Relaxed surfaces of CaS5Ga2Sr2F2 (I-4m2)

Miller indices refer to the conventional cell with roughly a = 3.9 Å, c = 34.0 Å. A slab's termination, or an adsorbate's site, needn't be the most stable one. Unless it was free, the lattice is the bulk crystal's, which may come from another functional.

A (001) slab (1 Ca, 2 F, 2 Ga, 5 S and 2 Sr atoms), relaxed in r2SCAN+rVV10 with the first 4 atoms held:
12
Lattice="3.842 0 0 0 3.842 0 0 0 29.6905" pbc="T T F"
F 1.921 0 13.359
F 0 1.921 13.359
Sr 1.921 1.921 14.85
S 0 0 16.336
S 0 0 7.683
Ga 0 1.921 8.829
S 1.921 1.921 10.387
Sr 0 0 11.863
Ga 0 1.921 17.891
S 1.921 1.921 19.018
S 0 0 21.991
Ca 1.921 1.921 21.986
